Relaxed structures: Pm-3m SrHg(110) on P63/mmc BN(0001)

4 cells of SrHg(110) on 16 of BN(0001), with [1-1-1] along [5-4-10]; the film is strained by +1.9% and −3.5% in the plane and +0.9% along its normal. The learned potential PET-MAD placed the film on the substrate, for up to three pairs of terminations. DFT then relaxed up to 6 Å on each side of the interface, with the rest of the substrate held and the rest of the film rigid, and the same atoms of each slab alone.

The interface (96 B, 20 Hg, 96 N and 20 Sr atoms), relaxed in r2SCAN+rVV10:
232
Lattice="-1.2511 6.5011 0 -12.5114 -4.3341 0 0 0 44.8" pbc="T T F"
N -11.244 -3.611 6.874
B -12.495 -2.889 6.874
B -9.992 -2.889 6.874
N -12.495 -1.444 6.874
N -9.993 -1.444 6.874
N -7.49 -1.444 6.874
N -4.988 -1.444 6.874
B -11.244 -0.722 6.874
B -8.741 -0.722 6.874
B -6.239 -0.722 6.874
B -3.737 -0.722 6.874
N -11.244 0.723 6.874
N -8.742 0.723 6.874
N -6.239 0.723 6.874
N -3.737 0.723 6.874
N -1.235 0.723 6.874
B -12.495 1.445 6.874
B -9.992 1.445 6.874
B -7.49 1.445 6.874
B -4.988 1.445 6.874
B -2.486 1.445 6.874
N -9.993 2.89 6.874
N -7.49 2.89 6.874
N -4.988 2.89 6.874
N -2.486 2.89 6.874
B -8.741 3.612 6.874
B -6.239 3.612 6.874
B -3.737 3.612 6.874
B -1.234 3.612 6.874
N -3.737 5.057 6.874
N -1.235 5.057 6.874
B -2.486 5.779 6.874
B -11.27 -3.621 10.197
N -12.521 -2.898 10.197
N -10.019 -2.898 10.197
B -12.521 -1.454 10.197
B -10.019 -1.454 10.197
B -7.516 -1.454 10.197
B -5.014 -1.454 10.197
N -11.27 -0.731 10.197
N -8.768 -0.731 10.197
N -6.266 -0.731 10.197
N -3.763 -0.731 10.197
B -11.27 0.713 10.197
B -8.768 0.713 10.197
B -6.265 0.713 10.197
B -3.763 0.713 10.197
B -1.261 0.713 10.197
N -12.521 1.436 10.197
N -10.019 1.436 10.197
N -7.517 1.436 10.197
N -5.014 1.436 10.197
N -2.512 1.436 10.197
B -10.019 2.88 10.197
B -7.516 2.88 10.197
B -5.014 2.88 10.197
B -2.512 2.88 10.197
N -8.768 3.603 10.197
N -6.265 3.603 10.197
N -3.763 3.603 10.197
N -1.261 3.603 10.197
B -3.763 5.047 10.197
B -1.261 5.047 10.197
N -2.512 5.77 10.197
N -11.26 -3.612 13.566
B -12.511 -2.889 13.566
B -10.009 -2.889 13.566
N -12.511 -1.445 13.566
N -10.009 -1.445 13.566
N -7.507 -1.445 13.566
N -5.005 -1.445 13.566
B -11.26 -0.722 13.566
B -8.758 -0.722 13.566
B -6.256 -0.722 13.566
B -3.753 -0.722 13.566
N -11.26 0.722 13.566
N -8.758 0.722 13.566
N -6.256 0.722 13.566
N -3.753 0.722 13.566
N -1.251 0.722 13.566
B -12.511 1.445 13.566
B -10.009 1.445 13.566
B -7.507 1.445 13.566
B -5.005 1.445 13.566
B -2.502 1.445 13.566
N -10.009 2.889 13.566
N -7.507 2.889 13.566
N -5.005 2.889 13.566
N -2.502 2.889 13.566
B -8.758 3.612 13.566
B -6.256 3.612 13.566
B -3.753 3.612 13.566
B -1.251 3.612 13.566
N -3.753 5.056 13.566
N -1.251 5.056 13.566
B -2.502 5.779 13.566
B -11.26 -3.612 16.801
N -12.511 -2.889 16.801
N -10.009 -2.889 16.801
B -12.511 -1.445 16.801
B -10.009 -1.445 16.801
B -7.507 -1.445 16.801
B -5.005 -1.445 16.801
N -11.26 -0.722 16.801
N -8.758 -0.722 16.801
N -6.256 -0.722 16.801
N -3.753 -0.722 16.801
B -11.26 0.722 16.801
B -8.758 0.722 16.801
B -6.256 0.722 16.801
B -3.753 0.722 16.801
B -1.251 0.722 16.801
N -12.511 1.445 16.801
N -10.009 1.445 16.801
N -7.507 1.445 16.801
N -5.005 1.445 16.801
N -2.502 1.445 16.801
B -10.009 2.889 16.801
B -7.507 2.889 16.801
B -5.005 2.889 16.801
B -2.502 2.889 16.801
N -8.758 3.612 16.801
N -6.256 3.612 16.801
N -3.753 3.612 16.801
N -1.251 3.612 16.801
B -3.753 5.056 16.801
B -1.251 5.056 16.801
N -2.502 5.779 16.801
N -11.266 -3.61 20.071
B -12.517 -2.888 20.073
B -10.014 -2.888 20.068
N -12.517 -1.443 20.069
N -10.015 -1.444 20.071
N -7.513 -1.443 20.073
N -5.01 -1.443 20.076
B -11.266 -0.72 20.07
B -8.764 -0.721 20.071
B -6.261 -0.721 20.074
B -3.759 -0.721 20.077
N -11.266 0.724 20.068
N -8.763 0.724 20.071
N -6.26 0.723 20.076
N -3.759 0.724 20.076
N -1.257 0.723 20.074
B -12.517 1.446 20.07
B -10.015 1.446 20.07
B -7.511 1.446 20.073
B -5.009 1.446 20.075
B -2.507 1.446 20.075
N -10.014 2.891 20.07
N -7.512 2.891 20.072
N -5.01 2.89 20.078
N -2.508 2.891 20.074
B -8.763 3.613 20.073
B -6.261 3.613 20.075
B -3.759 3.613 20.075
B -1.257 3.613 20.072
N -3.759 5.058 20.077
N -1.257 5.058 20.073
B -2.509 5.78 20.073
N -12.505 -2.884 23.33
B -12.504 -1.44 23.342
B -7.501 -1.445 23.349
N -11.254 -0.719 23.321
N -3.747 -0.716 23.338
B -11.253 0.725 23.345
B -8.755 0.731 23.342
N -10.005 1.449 23.314
N -12.506 1.451 23.341
N -2.496 1.451 23.341
B -5.003 2.897 23.345
N -8.753 3.615 23.318
N -6.249 3.618 23.34
N -1.244 3.62 23.339
B -1.243 5.061 23.334
B -11.258 -3.606 23.356
N -10.002 -2.883 23.419
B -10.005 -1.433 23.368
B -4.995 -1.438 23.373
N -8.75 -0.716 23.361
N -6.253 -0.717 23.387
B -6.251 0.729 23.364
B -3.743 0.725 23.362
B -1.246 0.731 23.371
N -7.501 1.449 23.356
N -4.998 1.452 23.374
B -9.999 2.889 23.351
B -7.501 2.897 23.356
B -2.492 2.892 23.365
N -3.748 3.615 23.394
B -3.752 5.064 23.392
N -2.494 5.782 23.402
Sr -10.097 -2.84 26.785
Sr -7.282 -0.118 26.759
Sr -4.467 2.582 26.763
Sr -1.643 5.271 26.758
Hg -3.832 -0.668 26.937
Hg -10.715 0.411 26.942
Hg -1.034 2.017 26.945
Hg -7.908 3.134 26.946
Hg -8.68 -1.481 29.484
Hg -5.873 1.227 29.48
Hg -12.761 2.301 29.485
Hg -3.056 3.931 29.481
Sr -12.128 -0.946 29.598
Sr -2.433 0.679 29.597
Sr -9.312 1.766 29.6
Sr -6.497 4.479 29.594
Sr -10.095 -2.84 32.333
Hg -3.839 -0.673 32.333
Sr -7.28 -0.131 32.333
Hg -10.721 0.411 32.333
Hg -1.024 2.036 32.333
Sr -4.465 2.578 32.333
Hg -7.905 3.119 32.333
Sr -1.65 5.286 32.333
Sr -12.124 -0.944 35.097
Sr -2.428 0.681 35.097
Sr -9.309 1.765 35.097
Sr -6.494 4.473 35.097
Hg -8.685 -1.484 35.205
Hg -5.87 1.225 35.205
Hg -12.751 2.309 35.205
Hg -3.055 3.934 35.205
Hg -3.841 -0.68 37.785
Hg -10.722 0.403 37.785
Hg -1.026 2.028 37.785
Hg -7.907 3.112 37.785
Sr -10.093 -2.845 37.985
Sr -7.278 -0.136 37.985
Sr -4.463 2.572 37.985
Sr -1.648 5.281 37.985

The strained slab of Pm-3m SrHg(110) alone (20 Hg and 20 Sr atoms), relaxed in r2SCAN+rVV10:
40
Lattice="-1.2511 6.5011 0 -12.5114 -4.3341 0 0 0 25.6" pbc="T T F"
Sr -10.017 -2.923 7.128
Sr -7.335 -0.086 7.131
Sr -4.393 2.504 7.141
Sr -1.698 5.318 7.153
Hg -3.921 -0.778 7.346
Hg -10.805 0.294 7.349
Hg -0.925 2.09 7.348
Hg -7.807 3.186 7.352
Hg -8.678 -1.502 9.917
Hg -5.869 1.213 9.914
Hg -12.741 2.292 9.911
Hg -3.061 3.914 9.937
Sr -2.42 0.664 10.036
Sr -9.309 1.75 10.037
Sr -12.118 -0.96 10.074
Sr -6.495 4.464 10.076
Sr -10.087 -2.86 12.821
Hg -3.831 -0.693 12.821
Sr -7.272 -0.151 12.821
Hg -10.712 0.391 12.821
Hg -1.016 2.016 12.821
Sr -4.457 2.558 12.821
Hg -7.897 3.099 12.821
Sr -1.642 5.267 12.821
Sr -12.116 -0.964 15.584
Sr -2.419 0.661 15.584
Sr -9.301 1.745 15.584
Sr -6.486 4.454 15.584
Hg -8.677 -1.504 15.692
Hg -5.862 1.205 15.692
Hg -12.743 2.289 15.692
Hg -3.047 3.914 15.692
Hg -3.833 -0.7 18.273
Hg -10.714 0.383 18.273
Hg -1.018 2.009 18.273
Hg -7.899 3.092 18.273
Sr -10.085 -2.865 18.472
Sr -7.27 -0.156 18.472
Sr -4.455 2.553 18.472
Sr -1.64 5.261 18.472
